Relaxed structures from a DFT study of SiMe3(NEt2) adsorbed on hydroxylated α-Al2O3(0001), with 15.3 bridging OH per nm²

They can include metastable forms and reference structures, such as a clean host or a free molecule. Learned potentials proposed many of the starting structures, and made any amorphous part.

The free adsorbate (C7H19NSi), relaxed in r2SCAN+rVV10:
28
C7H19NSi
Si -0.187 -1.147 0.127
C -1.749 -1.536 -0.838
H -1.65 -1.251 -1.889
H -2.61 -0.999 -0.433
H -1.979 -2.604 -0.812
C 1.197 -2.185 -0.589
H 1.416 -1.912 -1.624
H 2.117 -2.065 -0.013
H 0.931 -3.245 -0.584
C -0.455 -1.584 1.924
H 0.436 -1.392 2.525
H -0.69 -2.647 2.012
H -1.287 -1.03 2.365
C 2.122 1.472 -1.305
C 0.647 1.087 -1.253
N 0.25 0.521 0.029
C -0.077 1.502 1.052
C -1.501 2.047 0.959
H 2.378 1.922 -2.267
H 2.367 2.192 -0.522
H 2.748 0.591 -1.156
H 0.028 1.964 -1.489
H 0.44 0.362 -2.047
H 0.074 1.055 2.038
H 0.636 2.333 0.988
H -1.693 2.485 -0.022
H -2.229 1.247 1.113
H -1.678 2.818 1.712

A slab (Al49C7H40NO84Si), relaxed in r2SCAN+rVV10 with the first 35 atoms held:
182
Lattice="12.5758 0 0 -6.2879 10.891 0 0 0 28" pbc="T T F"
Al 0.001 0 5
Al 8.085 1.556 5
Al 3.594 3.112 5
Al -0.897 4.668 5
Al 7.187 6.224 5
Al 2.696 7.78 5
Al -1.796 9.335 5
O 11.002 0.59 5.137
O 1.299 1.069 5.137
O 3.871 1.453 5.137
O 6.511 2.146 5.137
O 9.383 2.625 5.137
O -0.621 3.009 5.137
O 2.019 3.702 5.137
O 4.892 4.181 5.137
O 7.464 4.565 5.137
O -2.472 5.258 5.137
O 0.401 5.737 5.137
O 2.972 6.121 5.137
O 5.612 6.814 5.137
O -4.091 7.293 5.137
O -1.519 7.677 5.137
O 1.121 8.369 5.137
O 3.994 8.848 5.137
O 6.565 9.233 5.137
O -3.37 9.925 5.137
O -0.498 10.404 5.137
O 2.074 10.789 5.137
Al 5.391 1.038 6.002
Al 0.899 2.594 6.002
Al 8.984 4.149 6.002
Al 4.492 5.705 6.002
Al 0.001 7.261 6.002
Al -4.49 8.817 6.002
Al 3.594 10.373 6.002
Al 2.696 0.519 6.281
Al 10.78 2.075 6.28
Al 6.289 3.631 6.281
Al 1.797 5.187 6.281
Al -2.694 6.742 6.281
Al 5.39 8.299 6.281
Al 0.899 9.854 6.281
O 4.275 0.065 7.282
O 6.789 0.559 7.279
O 9.597 0.933 7.279
O -0.216 1.621 7.279
O 2.298 2.115 7.278
O 5.107 2.489 7.279
O 7.868 3.177 7.281
O 10.382 3.671 7.278
O 0.616 4.045 7.278
O 3.377 4.733 7.281
O 5.891 5.226 7.279
O 8.699 5.6 7.279
O -1.114 6.289 7.28
O 1.399 6.783 7.279
O 4.208 7.156 7.279
O 6.97 7.845 7.28
O -3.092 8.338 7.278
O -0.284 8.712 7.28
O 2.478 9.4 7.281
O 4.992 9.894 7.278
O -4.774 10.268 7.279
Al 0.001 -0.001 8.149
Al -0.897 4.666 8.149
Al 8.086 1.554 8.153
Al 3.596 3.11 8.151
Al 7.188 6.223 8.151
Al 2.696 7.778 8.151
Al -1.796 9.333 8.152
Al 5.388 1.037 8.613
Al 0.897 2.595 8.61
Al 8.981 4.15 8.611
Al 4.489 5.706 8.612
Al -0.004 7.262 8.613
Al -4.494 8.817 8.611
Al 3.589 10.374 8.612
O 8.359 0.12 9.466
O 11.186 0.479 9.465
O 1.113 0.966 9.464
O 3.869 1.676 9.465
O 6.694 2.034 9.471
O 9.195 2.519 9.465
O -0.621 3.233 9.459
O 2.203 3.59 9.469
O 4.705 4.075 9.466
O 7.463 4.787 9.466
O -2.29 5.146 9.468
O 0.216 5.631 9.464
O 2.972 6.344 9.466
O 5.795 6.701 9.468
O 8.297 7.185 9.463
O -1.523 7.899 9.464
O 1.304 8.257 9.47
O 3.807 8.744 9.466
O 6.563 9.457 9.463
O -3.188 9.813 9.468
O -0.685 10.299 9.469
Al 2.696 0.517 10.385
Al 10.781 2.074 10.383
Al 6.288 3.629 10.387
Al 1.799 5.185 10.388
Al -2.698 6.737 10.394
Al 5.391 8.297 10.386
Al 0.898 9.853 10.391
Al 12.553 0.022 10.718
Al 8.063 1.578 10.726
Al 3.571 3.132 10.723
Al -0.918 4.688 10.716
Al 7.168 6.239 10.72
Al 2.673 7.8 10.723
Al -1.82 9.349 10.723
O 6.937 0.445 11.613
O 9.604 1.099 11.568
O -0.423 1.541 11.627
O 2.449 1.998 11.613
O 5.113 2.655 11.57
O 7.663 3.101 11.634
O -2.046 3.552 11.591
O 0.621 4.21 11.568
O 3.171 4.653 11.631
O 6.034 5.112 11.605
O 8.702 5.781 11.59
O -1.316 6.21 11.622
O 1.55 6.666 11.612
H -0.568 6.831 11.645
O 4.215 7.327 11.575
O 6.769 7.77 11.617
O -2.954 8.222 11.601
H 7.531 8.375 11.609
O -0.278 8.878 11.57
O 2.273 9.321 11.63
O 5.138 9.783 11.605
H 3.025 9.938 11.647
O -4.769 10.441 11.566
O -2.219 10.873 11.631
H 4.825 0.593 11.652
H 0.326 2.159 11.651
H 8.414 3.72 11.651
H 3.926 5.266 11.652
H 7.328 0.155 12.441
H 2.855 1.709 12.434
H -1.671 3.275 12.43
H 6.433 4.833 12.432
H 1.951 6.378 12.436
H 9.78 1.353 12.474
H 5.281 2.92 12.474
H 0.784 4.468 12.474
H 8.845 6.08 12.494
H 4.366 7.617 12.475
H -2.618 7.927 12.452
H -0.129 9.125 12.482
H 5.514 9.527 12.451
H -4.627 10.725 12.469
H -1.854 5.156 13.732
H 7.246 8.976 13.669
H -2.307 9.559 13.843
H 6.872 6.617 13.933
H 9.452 4.019 14.183
H 7.569 5.027 14.175
C -2.337 4.664 14.579
H -1.41 8.22 14.577
C 7.403 5.997 14.662
C -5.225 9.197 14.733
C -2.149 9.003 14.773
N 8.711 6.608 14.912
H -5.088 10.276 14.856
H -1.61 4.027 15.091
H 6.418 8.927 15.233
Si -3.754 8.276 15.423
C -2.893 5.705 15.539
H -1.71 9.695 15.497
H 5.599 5.276 15.615
C 6.526 5.782 15.894
H -2.061 6.309 15.916
H 9.25 5.212 16.422
H 6.26 6.733 16.36
H 7.025 5.167 16.646
C -3.742 8.434 17.294
H -3.678 9.486 17.587
H -2.886 7.922 17.74
H 7.929 8.019 17.744

A slab (Al49C7H40NO84Si), relaxed in r2SCAN+rVV10 with the first 35 atoms held:
182
Lattice="12.5758 0 0 -6.2879 10.891 0 0 0 28" pbc="T T F"
Al 0.001 0 5
Al 8.085 1.556 5
Al 3.594 3.112 5
Al -0.897 4.668 5
Al 7.187 6.224 5
Al 2.696 7.78 5
Al -1.796 9.335 5
O 11.002 0.59 5.137
O 1.299 1.069 5.137
O 3.871 1.453 5.137
O 6.511 2.146 5.137
O 9.383 2.625 5.137
O -0.621 3.009 5.137
O 2.019 3.702 5.137
O 4.892 4.181 5.137
O 7.464 4.565 5.137
O -2.472 5.258 5.137
O 0.401 5.737 5.137
O 2.972 6.121 5.137
O 5.612 6.814 5.137
O -4.091 7.293 5.137
O -1.519 7.677 5.137
O 1.121 8.369 5.137
O 3.994 8.848 5.137
O 6.565 9.233 5.137
O -3.37 9.925 5.137
O -0.498 10.404 5.137
O 2.074 10.789 5.137
Al 5.391 1.038 6.002
Al 0.899 2.594 6.002
Al 8.984 4.149 6.002
Al 4.492 5.705 6.002
Al 0.001 7.261 6.002
Al -4.49 8.817 6.002
Al 3.594 10.373 6.002
Al 2.696 0.519 6.281
Al 10.78 2.075 6.281
Al 6.289 3.631 6.281
Al 1.797 5.187 6.281
Al -2.694 6.742 6.281
Al 5.39 8.299 6.281
Al 0.899 9.854 6.281
O 4.276 0.065 7.281
O 6.789 0.559 7.279
O 9.597 0.932 7.278
O -0.216 1.621 7.28
O 2.298 2.115 7.277
O 5.107 2.489 7.279
O 7.868 3.177 7.28
O 10.381 3.671 7.278
O 0.614 4.045 7.28
O 3.377 4.733 7.281
O 5.89 5.227 7.278
O 8.699 5.601 7.278
O -1.114 6.289 7.281
O 1.399 6.782 7.28
O 4.208 7.156 7.28
O 6.97 7.845 7.28
O -3.092 8.338 7.278
O -0.283 8.712 7.28
O 2.479 9.4 7.281
O 4.992 9.893 7.278
O -4.775 10.268 7.279
Al 0 0 8.149
Al 3.594 3.11 8.15
Al 7.188 6.222 8.149
Al 8.087 1.555 8.151
Al -0.898 4.666 8.154
Al 2.696 7.778 8.152
Al -1.794 9.333 8.151
Al 5.388 1.038 8.611
Al 0.895 2.595 8.611
Al 8.982 4.149 8.611
Al 4.488 5.706 8.611
Al -0.002 7.259 8.613
Al -4.494 8.819 8.61
Al 3.591 10.373 8.612
O 8.36 0.119 9.465
O 11.184 0.476 9.467
O 1.115 0.962 9.462
O 3.871 1.676 9.463
O 6.694 2.033 9.469
O 9.195 2.518 9.464
O -0.626 3.231 9.463
O 2.206 3.59 9.464
O 4.707 4.077 9.467
O 7.462 4.789 9.463
O -2.29 5.148 9.466
O 0.212 5.63 9.469
O 2.97 6.343 9.466
O 5.794 6.702 9.468
O 8.297 7.19 9.463
O -1.521 7.899 9.465
O 1.304 8.256 9.47
O 3.806 8.743 9.468
O 6.563 9.455 9.463
O -3.186 9.812 9.469
O -0.684 10.299 9.467
Al 2.698 0.518 10.387
Al 10.778 2.075 10.398
Al 6.29 3.629 10.385
Al 1.796 5.184 10.387
Al -2.695 6.74 10.383
Al 5.389 8.297 10.387
Al 0.9 9.852 10.388
Al 12.557 0.017 10.715
Al 8.063 1.573 10.72
Al 3.574 3.132 10.72
Al -0.924 4.678 10.73
Al 7.161 6.245 10.717
Al 2.672 7.797 10.726
Al -1.818 9.356 10.723
O 6.94 0.443 11.614
O 9.602 1.098 11.573
O -0.415 1.54 11.612
O 2.447 2 11.602
H 0.321 2.175 11.602
O 5.115 2.656 11.569
O 7.67 3.1 11.627
O -2.052 3.553 11.598
H 8.431 3.708 11.617
O 0.628 4.202 11.554
O 3.169 4.65 11.633
O 6.042 5.11 11.612
O 8.701 5.776 11.567
O -1.32 6.208 11.633
O 1.543 6.665 11.608
H -0.564 6.821 11.638
O 4.214 7.322 11.57
O 6.763 7.766 11.629
O -2.94 8.221 11.613
H 7.515 8.382 11.648
O -0.277 8.878 11.57
O 2.272 9.319 11.633
O 5.145 9.78 11.613
O -4.767 10.433 11.569
O -2.219 10.876 11.629
H 4.82 0.601 11.654
H 3.919 5.268 11.657
H 3.025 9.935 11.656
H 7.348 0.151 12.434
H 2.82 1.727 12.443
H 6.451 4.822 12.432
H 1.915 6.379 12.446
H -2.531 7.934 12.433
H 5.548 9.488 12.434
H 9.765 1.395 12.468
H 5.274 2.924 12.474
H -1.796 3.348 12.512
H 0.827 4.38 12.472
H 8.84 6.074 12.465
H 4.379 7.586 12.475
H -0.109 9.138 12.475
H -4.6 10.698 12.473
H 0.726 2.287 13.652
H 11.313 0.836 13.813
H 8.849 4.071 13.803
H -0.205 5.744 13.853
H -2.45 5.255 13.988
H 9.066 1.976 14.323
C 9.627 4.422 14.491
C 0.963 2.659 14.649
H 1.889 3.238 14.58
N 10.605 3.334 14.632
C 10.839 0.844 14.797
C -0.057 5.523 14.914
H 3.95 10.829 14.904
C 9.95 2.067 14.973
H 0.981 5.755 15.173
H 1.163 1.798 15.292
Si -0.411 3.734 15.338
H -0.693 6.211 15.476
H 11.625 0.806 15.553
H 8.235 5.681 15.564
C 8.976 4.907 15.784
H 9.555 2.075 16.002
H 8.461 4.099 16.306
H -2.865 5.337 16.467
C -0.412 3.524 17.204
H -0.68 2.503 17.489
H 0.584 3.72 17.61
H -1.113 4.199 17.699

A slab (Al49C7H40NO84Si), relaxed in r2SCAN+rVV10 with the first 35 atoms held:
182
Lattice="12.5758 0 0 -6.2879 10.891 0 0 0 28" pbc="T T F"
Al 0.001 0 5
Al 8.085 1.556 5
Al 3.594 3.112 5
Al -0.897 4.668 5
Al 7.187 6.224 5
Al 2.696 7.78 5
Al -1.796 9.335 5
O 11.002 0.59 5.137
O 1.299 1.069 5.137
O 3.871 1.453 5.137
O 6.511 2.146 5.137
O 9.383 2.625 5.137
O -0.621 3.009 5.137
O 2.019 3.702 5.137
O 4.892 4.181 5.137
O 7.464 4.565 5.137
O -2.472 5.258 5.137
O 0.401 5.737 5.137
O 2.972 6.121 5.137
O 5.612 6.814 5.137
O -4.091 7.293 5.137
O -1.519 7.677 5.137
O 1.121 8.369 5.137
O 3.994 8.848 5.137
O 6.565 9.233 5.137
O -3.37 9.925 5.137
O -0.498 10.404 5.137
O 2.074 10.789 5.137
Al 5.391 1.038 6.002
Al 0.899 2.594 6.002
Al 8.984 4.149 6.002
Al 4.492 5.705 6.002
Al 0.001 7.261 6.002
Al -4.49 8.817 6.002
Al 3.594 10.373 6.002
Al 2.695 0.52 6.281
Al 10.78 2.075 6.281
Al 6.289 3.631 6.281
Al 1.798 5.187 6.281
Al -2.694 6.742 6.28
Al 5.39 8.299 6.281
Al 0.899 9.854 6.28
O 4.275 0.066 7.28
O 6.789 0.559 7.278
O 9.598 0.933 7.279
O -0.217 1.622 7.279
O 2.297 2.116 7.278
O 5.106 2.489 7.28
O 7.868 3.177 7.281
O 10.381 3.671 7.278
O 0.615 4.045 7.278
O 3.377 4.733 7.281
O 5.891 5.227 7.279
O 8.699 5.601 7.279
O -1.115 6.289 7.28
O 1.4 6.783 7.279
O 4.208 7.156 7.28
O 6.97 7.845 7.281
O -3.093 8.338 7.277
O -0.283 8.712 7.278
O 2.479 9.4 7.281
O 4.993 9.894 7.279
O -4.775 10.268 7.279
Al -0.897 4.667 8.149
Al -1.795 9.334 8.148
Al 0.002 0 8.151
Al 8.086 1.554 8.151
Al 3.594 3.111 8.153
Al 7.187 6.223 8.151
Al 2.697 7.778 8.152
Al 5.386 1.038 8.611
Al 0.897 2.595 8.611
Al 8.98 4.15 8.611
Al 4.489 5.706 8.613
Al -0.001 7.262 8.611
Al -4.494 8.818 8.611
Al 3.591 10.373 8.612
O 8.361 0.12 9.466
O 11.185 0.477 9.468
O 1.111 0.964 9.461
O 3.867 1.677 9.463
O 6.696 2.032 9.467
O 9.196 2.521 9.467
O -0.624 3.233 9.461
O 2.203 3.592 9.468
O 4.704 4.077 9.468
O 7.462 4.788 9.464
O -2.29 5.146 9.467
O 0.213 5.633 9.465
O 2.972 6.343 9.467
O 5.796 6.701 9.47
O 8.298 7.187 9.465
O -1.522 7.9 9.46
O 1.307 8.257 9.468
O 3.808 8.744 9.469
O 6.566 9.456 9.468
O -3.189 9.812 9.469
O -0.682 10.298 9.463
Al 2.694 0.518 10.391
Al 10.78 2.073 10.384
Al 6.289 3.629 10.385
Al 1.797 5.184 10.389
Al -2.695 6.742 10.385
Al 5.392 8.298 10.391
Al 0.901 9.852 10.387
Al 12.556 0.019 10.722
Al 8.062 1.575 10.724
Al 3.571 3.127 10.727
Al -0.923 4.69 10.719
Al 7.164 6.242 10.722
Al 2.675 7.799 10.724
Al -1.816 9.354 10.715
O 6.939 0.442 11.615
H 4.823 0.61 11.625
O 9.606 1.1 11.57
O -0.418 1.548 11.621
O 2.436 2 11.596
H 0.337 2.162 11.612
O 5.12 2.652 11.555
O 7.663 3.097 11.631
O -2.044 3.555 11.611
O 0.617 4.217 11.562
O 3.17 4.647 11.639
O 6.04 5.11 11.612
O 8.706 5.768 11.569
O -1.323 6.211 11.628
O 1.55 6.666 11.612
H -0.569 6.825 11.647
O 4.216 7.324 11.574
O 6.769 7.766 11.627
O -2.942 8.225 11.61
H 7.523 8.38 11.637
O -0.275 8.875 11.561
O 2.273 9.32 11.631
O 5.147 9.78 11.617
O -4.768 10.452 11.584
O -2.211 10.879 11.615
H 8.417 3.711 11.651
H 3.924 5.261 11.66
H 3.027 9.934 11.653
H 7.339 0.144 12.436
H -1.641 3.272 12.435
H 6.436 4.82 12.436
H 1.943 6.378 12.44
H -2.541 7.935 12.433
H 5.552 9.501 12.443
H 9.769 1.368 12.474
H 2.711 1.732 12.479
H 5.29 2.884 12.467
H 0.769 4.468 12.472
H 8.872 6.032 12.473
H 4.381 7.595 12.476
H -0.103 9.096 12.476
H -4.623 10.777 12.476
H -1.977 9.769 13.651
H 0.573 2.402 13.801
H -4.954 9.127 13.831
H 4.589 1.205 13.939
H 3.806 2.759 14.144
H 1.847 3.588 14.095
C 1.101 2.954 14.581
C 4.03 1.813 14.655
C -2.013 9.527 14.717
H -2.077 8.441 14.835
C -5.078 9.515 14.845
H 6.645 10.201 14.842
N 2.766 1.13 14.939
H 0.391 3.603 15.101
H -1.08 9.854 15.183
H 7.235 8.67 15.487
Si -3.515 10.351 15.456
C 1.754 1.989 15.561
H 5.804 2.658 15.565
C 4.91 2.108 15.87
H 0.977 1.351 15.992
H 5.236 1.184 16.352
H 2.181 2.549 16.406
H 4.388 2.711 16.614
C -3.48 10.2 17.328
H -3.468 9.148 17.626
H -4.36 10.655 17.789
H -2.598 10.677 17.759

The free adsorbate (C7H19NSi), relaxed in r2SCAN+rVV10:
28
C7H19NSi
Si -0.996 -0.282 0.067
C -1.149 0.085 1.901
H -0.947 1.133 2.134
H -0.446 -0.519 2.481
H -2.156 -0.139 2.262
C -2.353 0.636 -0.842
H -2.354 1.709 -0.65
H -2.257 0.492 -1.921
H -3.329 0.247 -0.54
C -1.293 -2.109 -0.209
H -1.29 -2.369 -1.27
H -2.278 -2.368 0.185
H -0.56 -2.742 0.295
C 0.399 2.608 -0.348
C 1.248 1.366 -0.127
N 0.59 0.124 -0.524
C 1.539 -0.924 -0.884
C 2.372 -1.462 0.278
H 0.985 3.502 -0.126
H 0.054 2.663 -1.381
H -0.477 2.625 0.302
H 2.161 1.46 -0.727
H 1.577 1.343 0.925
H 0.995 -1.747 -1.35
H 2.213 -0.527 -1.655
H 2.97 -0.673 0.736
H 1.728 -1.887 1.052
H 3.055 -2.243 -0.064
